Relaxed structures from a DFT study of the gas-phase addition MoOCl3 + H2O → Mo(OH)2Cl3

They can include metastable forms and fragments. Learned potentials proposed many of the starting structures.

A free molecule (3 Cl, 2 H, 1 Mo and 2 O atoms, doublet), relaxed in ωB97X-D3(BJ):
8
pbc="F F F"
Mo 0.309 -0.068 0.179
Cl -1.507 -0.872 -1.131
Cl 1.197 -2.11 0.286
Cl 1.953 0.888 1.413
O -0.967 0.233 1.452
H -1.904 0.187 1.204
O 0.776 0.841 -1.335
H 0.142 0.901 -2.067

The reactants' complex (3 Cl, 2 H, 1 Mo and 2 O atoms, doublet), relaxed in ωB97X-D3(BJ):
8
pbc="F F F"
Mo -0.013 0.546 0.532
Cl -0.658 0.917 2.672
Cl 1.62 -0.943 1.196
Cl -2.198 0.286 -0.165
O 0.613 1.979 0.071
O 0.288 -0.58 -1.331
H -0.541 -0.87 -1.744
H 0.891 -1.335 -1.231
